Relaxed point defects in LiSiGaTeSe3 (P1)

Each is one defect in a periodic cell, named by the atoms that it adds and removes. Nearby atoms may have rearranged, and its site needn't be the most stable one. Unless it was free, the lattice is the bulk crystal's, which may come from another functional.

One Li vacancy (Ga14Li13Se42Si14Te14, charge -1), relaxed in r2SCAN+rVV10:
97
Lattice="6.307 5.7902 -10.3672 -9.0287 8.6488 5.1867 11.5702 -0.0342 10.3631" pbc="T T T"
Se 4.92 7.208 -6.428
Se 1.699 10.396 -6.381
Li 3.149 2.89 -5.175
Li 3.19 8.666 -5.198
Si 6.277 5.949 -5.095
Si 0.346 11.737 -5.096
Se 1.585 7.311 -3.721
Se 7.531 7.3 -3.726
Te 4.883 4.441 -3.645
Te -1.022 10.224 -3.626
Te 4.917 10.199 -3.642
Ga -2.818 11.739 -2.487
Ga 3.147 11.706 -2.452
Ga 3.115 5.93 -2.433
Ga 9.063 5.928 -2.438
Se 1.767 4.321 -1.217
Se 7.71 4.298 -1.229
Se -1.467 7.5 -1.18
Se 4.497 7.504 -1.189
Se 10.442 7.488 -1.176
Se 1.799 10.076 -1.232
Se 7.741 10.065 -1.228
Se -1.417 13.273 -1.203
Li 0.02 5.763 0.01
Li 5.977 5.762 -0.003
Li 11.943 5.752 0.006
Li 0.064 11.546 -0.011
Li 6.027 11.542 0.018
Si 3.106 3.033 0.132
Si 9.069 3.046 0.118
Si -2.809 8.836 0.115
Si 3.161 8.83 0.116
Si 9.104 8.823 0.125
Te 1.649 1.494 1.42
Se -1.592 4.414 1.473
Se 4.378 4.408 1.464
Se 10.325 4.398 1.469
Te 1.761 7.312 1.545
Te 7.693 7.307 1.545
Te 13.652 7.303 1.539
Se -1.533 10.186 1.462
Se 4.411 10.181 1.474
Se 10.343 10.182 1.485
Te 1.795 13.077 1.546
Te -4.2 7.327 1.559
Ga -0.016 3.012 2.687
Ga 5.892 3.029 2.749
Ga -0.012 8.802 2.747
Ga 11.896 8.792 2.743
Ga 11.859 3.012 2.756
Ga -5.994 8.78 2.809
Ga 5.944 8.811 2.771
Se 4.546 1.389 3.944
Se 4.585 7.164 3.95
Se 1.342 4.597 3.969
Se 7.286 4.587 3.998
Se 13.229 4.591 3.998
Se -1.362 7.176 3.956
Se 10.532 7.167 3.959
Se -4.58 10.386 3.983
Se 1.373 10.365 3.998
Se 7.323 10.362 4.008
Se 4.633 12.936 3.951
Li 2.819 2.863 5.161
Li 8.775 2.861 5.206
Li 2.872 8.642 5.19
Li 8.822 8.648 5.2
Li -3.099 8.651 5.173
Si 5.924 0.158 5.302
Si 0.009 5.913 5.282
Si 5.947 5.916 5.297
Si 11.891 5.912 5.306
Si 6.008 11.722 5.326
Se -4.687 7.285 6.642
Se 1.256 7.277 6.638
Se 7.204 7.272 6.643
Se 7.305 13.093 6.562
Se 7.174 1.501 6.665
Te 4.541 4.4 6.72
Te -1.367 10.183 6.73
Te 4.589 10.18 6.732
Te 10.509 4.389 6.756
Ga 2.787 5.904 7.931
Ga 8.73 5.891 7.937
Ga 8.739 0.157 7.995
Se 7.364 4.286 9.14
Se 1.465 10.044 9.149
Se 7.42 10.062 9.128
Se -1.776 7.465 9.186
Se 4.158 7.462 9.187
Se 10.125 1.657 9.27
Li 5.652 5.745 10.389
Si 8.757 3.016 10.452
Si 2.823 8.789 10.505
Se 4.089 10.142 11.836
Te 1.43 7.28 11.931
Se 4.213 7.204 14.421

Ga in place of one Si atom (Ga15Li14Se42Si13Te14, charge -1), relaxed in r2SCAN+rVV10:
98
Lattice="6.307 5.7902 -10.3672 -9.0287 8.6488 5.1867 11.5702 -0.0342 10.3631" pbc="T T T"
Se 4.878 7.193 -6.371
Se 1.701 10.4 -6.366
Li 3.185 8.681 -5.172
Li 3.16 2.896 -5.148
Si 0.359 11.729 -5.063
Si 6.242 5.934 -5.042
Se 1.574 7.331 -3.749
Se 7.528 7.305 -3.723
Te 4.857 4.444 -3.594
Te -1.036 10.213 -3.629
Te 4.914 10.196 -3.622
Ga 3.048 5.924 -2.403
Ga 9.042 5.924 -2.431
Ga -2.8 11.702 -2.413
Ga 3.141 11.689 -2.427
Se 1.683 4.351 -1.278
Se 7.697 4.297 -1.219
Se -1.434 7.495 -1.193
Se 4.482 7.5 -1.191
Se 10.432 7.49 -1.186
Se 1.786 10.07 -1.211
Se 7.744 10.068 -1.226
Se -1.44 13.237 -1.13
Li 5.946 5.746 0.028
Li 0.045 5.754 0.011
Li 11.926 5.758 -0.001
Li 0.073 11.529 0.028
Li 6.014 11.529 0.01
Ga 3.123 3.052 0.128
Si 9.065 3.05 0.126
Si -2.79 8.806 0.11
Si 3.157 8.811 0.124
Si 9.099 8.816 0.124
Se -1.583 4.401 1.482
Se 10.327 4.41 1.474
Te -4.19 7.269 1.493
Te 7.697 7.298 1.545
Te 13.645 7.295 1.541
Se -1.532 10.159 1.46
Se 4.407 10.175 1.478
Se 10.358 10.178 1.464
Te 1.688 1.478 1.592
Se 4.413 4.485 1.551
Te 1.771 7.294 1.571
Te 1.791 13.087 1.555
Ga -0.043 2.974 2.732
Ga 5.905 3.102 2.749
Ga 11.849 3.028 2.766
Ga -5.876 8.811 2.774
Ga -0.008 8.791 2.755
Ga 5.944 8.802 2.758
Ga 11.892 8.798 2.752
Se 4.574 1.413 3.947
Se 10.525 7.173 3.939
Se -4.483 10.324 3.948
Se 1.308 4.591 3.991
Se 7.322 4.612 4.049
Se 13.233 4.588 4.009
Se -1.378 7.185 3.972
Se 4.602 7.205 4.002
Se 1.365 10.371 4.001
Se 7.327 10.367 4.004
Se 4.628 12.934 3.965
Li 2.817 2.862 5.15
Li 8.778 2.846 5.184
Li -9.007 8.647 5.203
Li 2.846 8.648 5.204
Li 8.809 8.632 5.199
Li -3.093 8.667 5.214
Si 5.911 0.164 5.298
Si -0.01 5.919 5.294
Si 5.969 5.935 5.321
Si 11.887 5.929 5.296
Si 5.989 11.686 5.315
Se 7.172 1.508 6.66
Te 4.544 4.405 6.718
Te 10.475 4.403 6.694
Se -4.696 7.285 6.671
Se 1.244 7.275 6.655
Se 7.198 7.3 6.687
Te 4.583 10.177 6.748
Se 7.244 13.048 6.653
Te -1.355 10.21 6.76
Ga 8.703 0.129 7.94
Ga 2.788 5.904 7.927
Ga 8.746 5.9 7.931
Se 7.391 4.256 9.118
Se 7.411 10.037 9.143
Se 10.085 1.686 9.185
Se -1.788 7.463 9.193
Se 4.173 7.457 9.177
Se 1.483 10.031 9.152
Li 5.66 5.716 10.345
Si 8.749 3.022 10.484
Si 2.856 8.788 10.5
Te 1.434 7.277 11.921
Se 4.104 10.131 11.85
Se 4.284 7.149 14.309
